Relaxed structures from a DFT study of interstitial F in YAl3N4 (Cm)

They can include metastable forms and reference structures, such as a clean host or a free molecule. Learned potentials proposed many of the starting structures, and made any amorphous part.

A periodic cell (Al27FN36Y9, charge +3, atomic moments summing to 1.3 μB), relaxed in r2SCAN:
73
Lattice="0 -9.8123 0 9.1326 0 5.0285 -8.6343 -4.9061 5.0669" pbc="T T T"
N 0.147 -8.264 1.293
N 0.147 -4.843 1.293
N -1.931 -1.646 1.307
F 0.622 -1.646 1.442
Al 1.866 -8.185 2.06
Al 1.866 -4.92 2.06
Al 2.442 -1.645 2.236
Al -1.311 -8.176 2.442
Al -1.312 -4.929 2.442
Al -0.605 -1.646 2.922
N 4.468 -1.645 3.288
N 4.722 -8.15 3.405
N -1.185 -6.552 3.41
N 4.723 -4.953 3.405
N -1.075 -9.782 3.47
N -1.075 -3.322 3.469
N 1.334 -8.152 3.934
N 1.335 -4.953 3.934
N 1.216 -1.647 3.869
N -4.656 -9.8 3.968
N -4.671 -6.552 3.986
N -4.656 -3.3 3.966
Al 6.229 -1.644 4.081
Al 6.322 -8.159 4.413
Al 6.323 -4.944 4.412
Al -5.531 -11.458 4.469
Al -5.566 -8.179 4.511
Al 0.419 -6.553 4.461
Al -5.564 -4.925 4.51
Al 0.469 -9.698 4.571
Al 0.469 -3.408 4.572
Y -2.684 -9.836 4.996
Y 3.242 -8.142 5.024
Y -2.711 -6.55 5.022
Y 3.243 -4.965 5.025
Y -2.684 -3.275 4.993
Y -8.592 -11.461 5.062
Y 3.131 -11.457 5.129
Y 8.988 -3.206 5.066
Y 8.987 -0.087 5.066
N -2.552 -11.462 6.35
N 3.312 -9.784 6.393
N -2.55 -8.202 6.356
N 3.337 -6.554 6.434
N -2.55 -4.905 6.357
N 3.311 -3.321 6.392
N 5.909 -1.648 6.364
N -5.839 -11.458 6.484
N 0.131 -9.813 6.51
N -5.761 -8.231 6.514
N 6.03 -8.184 6.504
N 0.107 -6.552 6.494
N -5.76 -4.872 6.513
N 6.03 -4.917 6.503
N 0.131 -3.291 6.511
Al -0.852 -11.458 7.121
Al -0.842 -8.196 7.084
Al -0.842 -4.908 7.085
Al 4.947 -9.636 7.178
Al 5.046 -6.551 7.153
Al 4.948 -3.465 7.176
Al -4.025 -14.617 7.442
Al -4.024 -8.298 7.443
Al -4.049 -11.458 7.453
Al 1.845 -9.801 7.542
Al 1.842 -6.551 7.524
Al 1.844 -3.303 7.543
N 2.001 -11.458 8.463
N 1.898 -8.18 8.572
N 1.899 -4.924 8.573
N -1.491 -8.177 8.93
N -1.491 -4.922 8.93
N -1.387 -11.457 8.995

A periodic cell (Al27FN36Y9, charge +3), relaxed in r2SCAN:
73
Lattice="0 -9.8123 0 9.1326 0 5.0285 -8.6343 -4.9061 5.0669" pbc="T T T"
N 0.137 -8.258 1.285
N 0.141 -4.812 1.295
N -1.79 -1.71 1.279
F 0.671 -1.644 1.429
Al 1.856 -8.187 2.048
Al 1.857 -4.91 2.066
Al 2.425 -1.642 2.242
Al -1.31 -4.926 2.449
Al -1.304 -8.179 2.451
Al -0.652 -1.698 2.902
N 4.46 -1.656 3.285
N -1.088 -9.809 3.443
N 4.712 -8.152 3.405
N -1.182 -6.555 3.409
N 4.719 -4.952 3.402
N -1.088 -3.361 3.522
N 1.313 -8.166 3.921
N 1.348 -4.958 3.944
N 1.206 -1.664 3.876
N -4.678 -9.762 4.021
N -4.677 -6.535 3.992
N -4.667 -3.281 3.974
Al 6.228 -1.681 4.122
Al 6.316 -8.167 4.399
Al 6.33 -4.948 4.39
Al -5.547 -11.447 4.481
Al 0.457 -9.724 4.544
Al 0.418 -6.553 4.46
Al -5.572 -4.906 4.519
Al -5.581 -8.144 4.566
Al 0.463 -3.42 4.591
Y -2.677 -9.842 4.993
Y 3.215 -8.127 4.994
Y -2.708 -6.552 5.02
Y 3.258 -4.939 5.035
Y -2.704 -3.289 5.017
Y 8.993 -3.183 5.035
Y -8.599 -11.443 5.072
Y 3.134 -11.437 5.119
Y 8.968 -0.096 5.066
N 6.108 -1.982 6.155
N -2.554 -8.21 6.337
N -2.553 -11.461 6.359
N 3.32 -9.76 6.396
N 3.342 -6.552 6.427
N -2.551 -4.918 6.365
N 3.327 -3.287 6.396
N -5.849 -11.453 6.486
N 0.132 -9.823 6.492
N -5.766 -8.226 6.527
N 6.024 -8.15 6.531
N 0.108 -6.558 6.488
N -5.758 -4.867 6.52
N 6.026 -4.906 6.505
N 0.138 -3.297 6.528
Al -0.851 -11.47 7.124
Al -0.844 -8.205 7.068
Al -0.847 -4.915 7.095
Al 5.044 -6.495 7.159
Al 4.974 -3.416 7.186
Al 4.82 -9.378 7.292
Al -4.024 -8.292 7.437
Al -4.022 -14.636 7.454
Al -4.058 -11.456 7.454
Al 1.828 -9.799 7.54
Al 1.84 -6.541 7.516
Al 1.853 -3.295 7.548
N 1.993 -11.443 8.466
N 1.916 -8.171 8.565
N 1.898 -4.924 8.571
N -1.468 -8.21 8.89
N -1.51 -4.929 8.934
N -1.389 -11.469 8.996

A periodic cell (Al54FN72Y18, charge -1), relaxed in r2SCAN:
145
Lattice="-6.4205 -3.2708 -10.0826 -5.9223 -11.4476 0.0128 -11.8446 6.5415 0.0256" pbc="T T T"
Y -18.233 -9.802 -10.051
Y -12.3 -1.645 -10.067
Y -18.257 -0.009 -10.055
Y -18.339 -6.518 -10.01
Y -18.332 -3.291 -9.992
N -21.859 -4.909 -9.012
N -12.313 -13.145 -8.766
N -12.302 -9.754 -8.766
N -18.077 -8.168 -8.699
N -12.175 -6.536 -8.725
N -12.187 -3.294 -8.729
N -18.062 -1.627 -8.699
N -12.186 -0.002 -8.734
N -18.102 1.638 -8.722
N -15.473 -9.819 -8.612
N -9.5 -8.207 -8.609
N -21.337 -8.142 -8.568
N -15.414 -6.545 -8.586
N -18.067 -4.912 -8.646
N -9.515 -4.918 -8.633
N -15.414 -3.271 -8.57
N -9.566 -1.649 -8.633
N -15.42 0.019 -8.59
Al -10.57 -13.028 -8.081
Al -10.559 -9.868 -8.081
Al -10.469 -6.564 -7.993
Al -16.341 -4.911 -7.993
Al -10.484 -3.294 -7.992
Al -10.487 -0.009 -7.986
Al -16.4 1.67 -7.98
Al -16.378 -8.187 -7.946
Al -16.365 -1.614 -7.944
Al -13.724 -9.804 -7.635
Al -19.537 -8.201 -7.567
Al -13.654 -6.548 -7.615
Al -7.751 -4.896 -7.644
Al -13.651 -3.279 -7.607
Al -19.542 -1.61 -7.579
Al -7.814 -1.645 -7.649
Al -13.656 -0.007 -7.619
Al -19.004 -4.915 -7.075
N -7.6 -6.51 -6.655
F -20.876 -4.913 -6.749
N -13.603 -11.445 -6.649
N -13.558 -8.167 -6.639
N -13.555 -4.916 -6.617
N -7.683 -3.278 -6.645
N -13.522 -1.644 -6.649
N -13.497 1.603 -6.624
N -19.258 -6.723 -6.464
N -19.256 -3.098 -6.494
N -11.107 -9.807 -6.169
N -5.21 -1.637 -6.188
N -16.843 -8.261 -6.051
N -11.031 -6.549 -6.118
N -17.095 -4.913 -6.094
N -11.059 -3.295 -6.124
N -16.851 -1.546 -6.058
N -11.034 -0.033 -6.115
N -16.971 1.682 -6.116
Al -11.97 -11.444 -5.645
Al -11.932 -8.185 -5.637
Al -11.937 -4.927 -5.592
Al -6.052 -3.249 -5.646
Al -11.921 -1.653 -5.616
Al -17.833 0.048 -5.595
Al -11.897 1.601 -5.581
Al -17.764 -6.699 -5.42
Al -17.765 -3.122 -5.444
Y -9.126 -9.824 -5.139
Y -21.001 -6.533 -5.122
Y -15.102 -4.939 -5.057
Y -9.089 -6.546 -5.029
Y -9.148 -3.269 -5.018
Y -14.941 -1.612 -4.975
Y -9.124 -0.009 -5.007
Y -15.03 1.675 -5.049
Y -14.939 -8.213 -4.949
N -8.979 -11.458 -3.752
N -8.979 -8.203 -3.71
N -14.904 -6.525 -3.658
N -9.011 -4.904 -3.679
N -14.905 -3.326 -3.715
N -9.017 -1.642 -3.651
N -14.89 0.068 -3.689
N -14.906 3.305 -3.69
N -12.259 -8.185 -3.571
N -6.349 -6.51 -3.613
N -12.225 -4.918 -3.558
N -6.339 -3.262 -3.583
N -12.261 -1.64 -3.576
N -6.323 -0.011 -3.581
N -8.978 1.591 -3.62
N -18.107 -6.566 -3.47
N -18.14 -3.279 -3.517
N -12.217 1.639 -3.546
Al -7.302 -4.891 -2.957
Al -7.281 -8.18 -2.936
Al -13.192 -6.535 -2.92
Al -19.138 -4.917 -2.949
Al -13.204 -3.301 -2.944
Al -7.295 -1.636 -2.94
Al -13.198 0.027 -2.928
Al -7.261 1.61 -2.916
Al -13.219 3.271 -2.924
Al -10.457 -8.193 -2.603
Al -10.477 -4.914 -2.556
Al -16.386 -3.285 -2.591
Al -4.548 -3.262 -2.618
Al -16.419 0.029 -2.632
Al -4.523 -0.008 -2.626
Al -16.357 -6.544 -2.514
Al -10.501 -1.637 -2.543
Al -10.469 1.627 -2.533
N -16.313 -1.618 -1.76
N -10.341 -9.824 -1.617
N -10.343 -6.565 -1.6
N -16.251 -4.894 -1.56
N -4.439 -4.901 -1.626
N -4.434 -1.636 -1.619
N -10.313 3.266 -1.555
N -10.402 -3.276 -1.546
N -10.39 -0.008 -1.526
N -7.823 -8.18 -1.078
N -7.883 -4.898 -1.091
N -13.788 -3.263 -1.108
N -7.869 -1.641 -1.065
N -13.779 0.005 -1.094
N -1.958 -0.014 -1.13
N -13.772 3.26 -1.061
N -13.752 -6.532 -1.05
N -7.827 1.621 -1.042
Al -14.748 -1.625 -0.662
Al -8.719 -9.805 -0.583
Al -8.72 -6.564 -0.567
Al -2.827 -4.92 -0.59
Al -8.766 -3.274 -0.554
Al -2.825 -1.647 -0.592
Al -14.652 -4.887 -0.537
Al -8.745 -0.001 -0.535
Al -8.705 3.271 -0.531
Y -5.808 -8.177 0.013
Y -5.952 -4.877 -0.025
Y -5.924 -1.642 -0.003
Y -0.04 -0.025 -0.048

A periodic cell (Al54FN72Y18, charge +1), relaxed in r2SCAN:
145
Lattice="-6.4205 -3.2708 -10.0826 -5.9223 -11.4476 0.0128 -11.8446 6.5415 0.0256" pbc="T T T"
Y -12.368 -11.496 -10.047
Y -6.615 -3.359 -10.009
Y -18.26 -3.209 -10.043
Y -18.452 0.107 -9.993
N -8.179 -4.905 -8.964
N -9.735 -4.908 -8.756
N -12.183 -13.174 -8.722
N -12.195 -9.838 -8.727
N -18.088 -8.17 -8.74
N -12.232 -6.562 -8.74
N -18.119 -4.87 -8.731
N -12.228 -3.266 -8.744
N -18.106 -1.523 -8.716
N -12.159 -0.013 -8.747
N -15.435 -9.815 -8.604
N -9.512 -8.167 -8.6
N -21.281 -8.147 -8.562
N -15.461 -6.534 -8.608
N -21.375 -4.908 -8.579
N -15.468 -3.259 -8.612
N -9.499 -1.65 -8.601
N -15.356 -0.028 -8.587
F -17.593 1.64 -8.581
Al -10.495 -9.816 -7.986
Al -16.398 -8.181 -7.991
Al -10.541 -6.585 -8.001
Al -22.31 -6.548 -7.952
Al -16.419 -4.898 -7.98
Al -10.533 -3.23 -8.004
Al -16.387 -1.617 -7.969
Al -10.468 -0.001 -7.999
Al -15.883 1.635 -7.794
Al -13.678 -9.817 -7.613
Al -19.526 -8.111 -7.607
Al -13.705 -6.544 -7.627
Al -19.594 -4.878 -7.614
Al -13.699 -3.287 -7.628
Al -7.739 -1.65 -7.606
Al -19.586 -1.611 -7.592
Al -13.605 -0.068 -7.616
Al -7.313 -4.906 -7.336
N -13.687 1.633 -6.698
N -13.557 -11.461 -6.627
N -13.583 -8.179 -6.627
N -7.52 -6.56 -6.559
N -19.447 -6.504 -6.63
N -13.565 -4.911 -6.636
N -7.513 -3.252 -6.563
N -19.451 -3.244 -6.631
N -13.54 -1.666 -6.62
N -11.073 -9.795 -6.121
N -17.027 -8.195 -6.123
N -11.066 -6.545 -6.13
N -16.963 -4.903 -6.107
N -11.041 -3.276 -6.127
N -16.924 -1.653 -6.094
N -5.098 -1.605 -6.12
N -11.089 0.006 -6.13
N -16.977 1.633 -6.126
Al -11.941 -11.431 -5.594
Al -11.969 -8.169 -5.6
Al -17.857 -6.526 -5.591
Al -11.951 -4.908 -5.613
Al -17.848 -3.271 -5.585
Al -11.936 -1.654 -5.596
Al -11.982 1.627 -5.62
Al -5.947 -3.208 -5.515
Al -17.796 -0.064 -5.488
Y -9.132 -9.775 -5.061
Y -15.097 -8.165 -5.022
Y -20.934 -6.518 -5.012
Y -9.13 -6.525 -5.048
Y -15.047 -4.925 -5.003
Y -9.108 -3.266 -5.038
Y -15.01 -1.683 -4.983
Y -9.152 0.02 -5.03
Y -15.052 1.598 -4.937
N -9.01 -11.402 -3.728
N -9.009 -8.149 -3.686
N -8.998 -4.901 -3.691
N -9.001 -1.626 -3.691
N -9.042 1.658 -3.679
N -14.934 3.277 -3.696
N -12.279 -8.166 -3.565
N -14.974 -6.553 -3.636
N -18.198 -6.534 -3.565
N -12.269 -4.917 -3.564
N -18.172 -3.254 -3.562
N -14.949 -3.316 -3.622
N -6.316 -3.263 -3.554
N -12.265 -1.657 -3.566
N -14.928 -0.053 -3.627
N -6.351 0.019 -3.586
N -12.294 1.619 -3.602
N -6.309 -6.545 -3.546
Al -19.147 -4.865 -2.958
Al -7.323 1.65 -2.956
Al -13.219 3.259 -2.963
Al -7.304 -8.171 -2.939
Al -13.251 -6.546 -2.924
Al -7.292 -4.902 -2.939
Al -13.229 -3.298 -2.914
Al -7.294 -1.616 -2.938
Al -13.211 -0.032 -2.912
Al -10.505 -8.158 -2.588
Al -10.488 -4.904 -2.578
Al -4.55 -3.263 -2.585
Al -10.491 -1.641 -2.585
Al -4.564 0.023 -2.621
Al -10.519 1.645 -2.561
Al -16.457 -6.54 -2.528
Al -16.436 -3.293 -2.52
Al -16.412 -0.029 -2.525
N -4.419 -1.615 -1.668
N -10.388 -9.793 -1.604
N -10.382 -6.533 -1.585
N -4.448 -4.913 -1.605
N -10.358 -3.266 -1.599
N -10.383 -0.008 -1.601
N -16.385 -4.925 -1.479
N -16.297 -1.651 -1.537
N -10.473 3.272 -1.517
N -1.964 0.075 -1.182
N -13.81 3.209 -1.152
N -7.862 -8.156 -1.077
N -13.835 -6.548 -1.056
N -7.871 -4.901 -1.086
N -7.836 -1.624 -1.07
N -7.906 1.646 -1.095
N -13.795 -3.291 -1.048
N -13.771 -0.022 -1.045
Al -8.768 -9.785 -0.604
Al -8.761 -6.532 -0.567
Al -2.833 -4.928 -0.601
Al -8.74 -3.259 -0.569
Al -2.788 -1.624 -0.639
Al -8.756 -0.006 -0.575
Al -8.799 3.262 -0.56
Al -14.708 -4.904 -0.529
Al -14.671 -1.648 -0.53
Y -11.888 -6.541 0.017
Y -5.952 -4.933 0.001
Y -11.849 -3.248 0.014
Y -5.865 -1.645 -0.011
Y -5.972 1.635 -0.022

A periodic cell (Al54FN72Y18, charge +3, atomic moments summing to 1.3 μB), relaxed in r2SCAN:
145
Lattice="-6.4205 -3.2708 -10.0826 -5.9223 -11.4476 0.0128 -11.8446 6.5415 0.0256" pbc="T T T"
Y -12.36 -11.483 -10.042
Y -6.531 -3.348 -10.003
Y -18.264 -3.223 -10.05
Y -18.382 0.093 -9.996
N -8.318 -4.909 -8.756
N -12.212 -3.27 -8.753
N -12.165 -0.015 -8.755
N -12.172 -13.168 -8.722
N -12.189 -9.824 -8.721
N -18.1 -8.179 -8.742
N -12.22 -6.558 -8.741
N -18.116 -4.876 -8.731
N -9.608 -4.907 -8.674
N -18.097 -1.53 -8.723
N -15.436 -9.811 -8.606
N -9.504 -8.166 -8.585
N -21.298 -8.143 -8.574
N -15.456 -6.542 -8.616
N -21.371 -4.902 -8.578
N -15.46 -3.269 -8.621
N -9.499 -1.644 -8.588
N -15.368 -0.036 -8.601
F -17.636 1.632 -8.573
Al -10.493 -9.831 -7.975
Al -16.409 -8.183 -7.999
Al -16.414 -4.908 -7.984
Al -16.372 -1.636 -7.97
Al -10.48 0.028 -8.001
Al -10.605 -6.716 -7.929
Al -22.294 -6.534 -7.947
Al -10.597 -3.099 -7.938
Al -15.813 1.632 -7.795
Al -13.68 -9.808 -7.612
Al -19.533 -8.103 -7.611
Al -13.711 -6.544 -7.623
Al -19.59 -4.882 -7.616
Al -13.701 -3.293 -7.633
Al -19.568 -1.632 -7.584
Al -7.732 -1.629 -7.604
Al -13.608 -0.081 -7.623
Al -7.017 -4.911 -7.125
N -13.764 1.629 -6.708
N -13.552 -11.453 -6.629
N -13.58 -8.174 -6.622
N -7.489 -6.583 -6.562
N -19.459 -6.504 -6.63
N -13.553 -4.911 -6.643
N -19.443 -3.253 -6.623
N -7.485 -3.233 -6.578
N -13.537 -1.675 -6.632
N -17.058 1.633 -6.152
N -11.062 -9.788 -6.11
N -17.054 -8.204 -6.133
N -11.065 -6.554 -6.104
N -16.956 -4.92 -6.109
N -11.041 -3.263 -6.107
N -16.902 -1.681 -6.091
N -5.077 -1.576 -6.109
N -11.115 0.017 -6.137
Al -11.943 -11.411 -5.592
Al -11.981 -8.183 -5.569
Al -17.861 -6.53 -5.605
Al -11.954 -4.908 -5.599
Al -17.834 -3.295 -5.586
Al -11.95 -1.638 -5.577
Al -12.008 1.629 -5.619
Al -5.947 -3.129 -5.48
Al -17.791 -0.146 -5.44
Y -9.115 -6.543 -5.051
Y -9.121 -9.791 -5.047
Y -15.119 -8.163 -5.036
Y -20.912 -6.511 -4.991
Y -15.038 -4.925 -5.005
Y -9.093 -3.269 -5.049
Y -14.986 -1.682 -4.977
Y -9.167 0.021 -5.047
Y -15.12 1.615 -4.929
N -9.001 -11.41 -3.679
N -9.003 -8.158 -3.683
N -8.999 -4.909 -3.709
N -9.016 -1.627 -3.709
N -9.052 1.658 -3.693
N -14.941 3.283 -3.663
N -12.28 -8.173 -3.558
N -14.979 -6.558 -3.64
N -18.201 -6.537 -3.564
N -12.271 -4.92 -3.573
N -18.164 -3.257 -3.555
N -14.946 -3.317 -3.621
N -6.33 -3.256 -3.556
N -12.283 -1.649 -3.574
N -14.94 -0.031 -3.637
N -6.362 0.024 -3.589
N -12.299 1.622 -3.601
N -6.306 -6.556 -3.535
Al -19.114 -4.859 -2.961
Al -7.341 1.656 -2.964
Al -13.2 3.247 -2.977
Al -7.304 -8.185 -2.926
Al -13.254 -6.55 -2.929
Al -7.307 -4.912 -2.941
Al -13.226 -3.299 -2.913
Al -7.321 -1.603 -2.945
Al -13.222 -0.019 -2.916
Al -10.502 -8.161 -2.587
Al -10.492 -4.912 -2.59
Al -4.594 -3.276 -2.595
Al -10.504 -1.646 -2.596
Al -4.609 0.05 -2.642
Al -10.521 1.631 -2.572
Al -16.455 -6.54 -2.536
Al -16.426 -3.277 -2.523
Al -16.404 -0.026 -2.511
N -4.471 -1.61 -1.677
N -10.379 -9.801 -1.595
N -10.377 -6.538 -1.593
N -4.451 -4.897 -1.594
N -10.366 -3.274 -1.616
N -10.393 -0.015 -1.61
N -16.38 -4.915 -1.48
N -16.291 -1.644 -1.534
N -10.475 3.262 -1.52
N -7.859 -8.179 -1.066
N -13.839 -6.547 -1.062
N -7.88 -4.908 -1.096
N -7.857 -1.627 -1.084
N -1.923 0.033 -1.141
N -7.915 1.641 -1.106
N -13.783 3.256 -1.122
N -13.792 -3.281 -1.049
N -13.781 0.004 -1.047
Al -2.794 -1.619 -0.938
Al -8.768 -9.795 -0.59
Al -8.765 -6.542 -0.569
Al -2.838 -4.915 -0.589
Al -8.758 -3.268 -0.582
Al -8.771 -0.006 -0.584
Al -8.789 3.26 -0.571
Al -14.691 -4.897 -0.538
Al -14.665 -1.64 -0.528
Y -11.89 -6.542 0.004
Y -5.973 -4.935 -0.003
Y -11.844 -3.254 0.01
Y -5.92 -1.646 -0.011
Y -5.986 1.638 -0.036

A periodic cell (Al54FN72Y18, atomic moments summing to 0.7 μB), relaxed in r2SCAN:
145
Lattice="-6.4205 -3.2708 -10.0826 -5.9223 -11.4476 0.0128 -11.8446 6.5415 0.0256" pbc="T T T"
Y -18.238 -9.804 -10.053
Y -18.253 -0.007 -10.051
Y -18.313 -6.523 -10.015
Y -18.303 -3.284 -9.999
N -21.875 -4.908 -8.994
N -12.304 -13.118 -8.783
N -12.293 -9.785 -8.788
N -18.077 -8.17 -8.697
N -12.174 -6.542 -8.732
N -18.073 -4.912 -8.652
N -12.185 -3.296 -8.734
N -18.062 -1.628 -8.693
N -12.186 -0.001 -8.738
N -18.097 1.642 -8.718
N -15.468 -9.819 -8.621
N -9.507 -8.219 -8.593
N -21.342 -8.13 -8.55
N -15.417 -6.545 -8.595
N -9.512 -4.922 -8.632
N -15.414 -3.27 -8.58
N -9.559 -1.65 -8.639
N -15.418 0.02 -8.589
Al -10.605 -13.089 -8.036
Al -10.596 -9.807 -8.039
Al -10.473 -6.557 -7.991
Al -16.334 -4.909 -7.999
Al -10.484 -3.296 -7.995
Al -10.488 -0.009 -7.992
Al -16.396 1.66 -7.971
Al -16.376 -8.186 -7.947
Al -16.36 -1.614 -7.944
Al -13.722 -9.811 -7.638
Al -19.527 -8.195 -7.555
Al -13.656 -6.548 -7.621
Al -7.748 -4.9 -7.642
Al -13.65 -3.28 -7.613
Al -19.531 -1.616 -7.567
Al -7.812 -1.643 -7.648
Al -13.653 -0.005 -7.619
Al -18.96 -4.915 -7.059
F -20.874 -4.916 -6.899
N -13.6 -11.447 -6.654
N -13.552 -8.175 -6.654
N -7.672 -3.275 -6.653
N -13.52 -1.645 -6.653
N -7.597 -6.513 -6.65
N -13.559 -4.918 -6.622
N -13.501 1.605 -6.62
N -19.249 -6.711 -6.453
N -19.251 -3.11 -6.479
N -11.115 -9.807 -6.165
N -5.212 -1.642 -6.179
N -16.84 -8.26 -6.051
N -11.038 -6.548 -6.119
N -17.083 -4.911 -6.093
N -11.056 -3.295 -6.126
N -16.846 -1.549 -6.054
N -11.032 -0.031 -6.12
N -16.964 1.677 -6.106
Al -11.979 -11.448 -5.634
Al -11.939 -8.178 -5.628
Al -11.939 -4.923 -5.597
Al -6.053 -3.261 -5.631
Al -11.918 -1.652 -5.623
Al -17.829 0.043 -5.591
Al -11.895 1.602 -5.583
Al -17.753 -6.7 -5.408
Al -17.755 -3.12 -5.434
Y -9.129 -9.837 -5.151
Y -20.993 -6.53 -5.128
Y -14.935 -8.205 -4.955
Y -9.097 -6.55 -5.035
Y -15.095 -4.927 -5.047
Y -9.144 -3.275 -5.025
Y -14.933 -1.609 -4.978
Y -9.126 -0.01 -5.01
Y -15.024 1.666 -5.035
N -8.977 -11.459 -3.761
N -8.988 -8.219 -3.719
N -14.908 -6.52 -3.657
N -9.01 -4.911 -3.685
N -14.909 -3.31 -3.693
N -9.012 -1.646 -3.659
N -14.893 0.055 -3.665
N -14.905 3.314 -3.696
N -12.264 -8.181 -3.577
N -6.347 -6.523 -3.601
N -12.232 -4.913 -3.561
N -6.337 -3.269 -3.584
N -12.259 -1.638 -3.575
N -6.325 -0.011 -3.591
N -8.979 1.597 -3.629
N -18.106 -6.564 -3.464
N -18.135 -3.275 -3.504
N -12.22 1.641 -3.547
Al -7.292 -8.186 -2.959
Al -7.305 -4.896 -2.96
Al -13.196 -6.531 -2.92
Al -19.139 -4.921 -2.949
Al -13.197 -3.295 -2.945
Al -7.293 -1.639 -2.945
Al -13.187 0.027 -2.928
Al -7.265 1.613 -2.921
Al -13.216 3.273 -2.921
Al -10.47 -8.197 -2.612
Al -10.481 -4.915 -2.567
Al -16.39 -3.291 -2.576
Al -4.547 -3.257 -2.621
Al -10.494 -1.64 -2.552
Al -16.425 0.034 -2.62
Al -4.528 -0.01 -2.635
Al -16.356 -6.547 -2.51
Al -10.467 1.627 -2.538
N -16.324 -1.618 -1.706
N -10.352 -9.827 -1.624
N -10.353 -6.566 -1.61
N -4.436 -4.896 -1.621
N -10.393 -3.279 -1.559
N -4.431 -1.634 -1.624
N -10.314 3.263 -1.554
N -16.252 -4.896 -1.549
N -10.381 -0.011 -1.539
N -7.859 -8.182 -1.096
N -7.883 -4.903 -1.095
N -13.785 -3.256 -1.093
N -7.864 -1.642 -1.073
N -13.774 -0.002 -1.078
N -1.96 -0.014 -1.132
N -13.772 3.255 -1.056
N -13.757 -6.526 -1.047
N -7.829 1.625 -1.049
Al -14.722 -1.623 -0.72
Al -8.746 -9.825 -0.586
Al -8.745 -6.548 -0.572
Al -2.825 -4.917 -0.585
Al -8.761 -3.273 -0.563
Al -2.826 -1.651 -0.593
Al -14.652 -4.888 -0.529
Al -8.739 -0.001 -0.546
Al -8.707 3.271 -0.533
Y -5.914 -8.181 -0.036
Y -5.955 -4.876 -0.031
Y -5.922 -1.645 -0.008
Y -0.043 -0.031 -0.046
Y -5.888 1.624 0.013
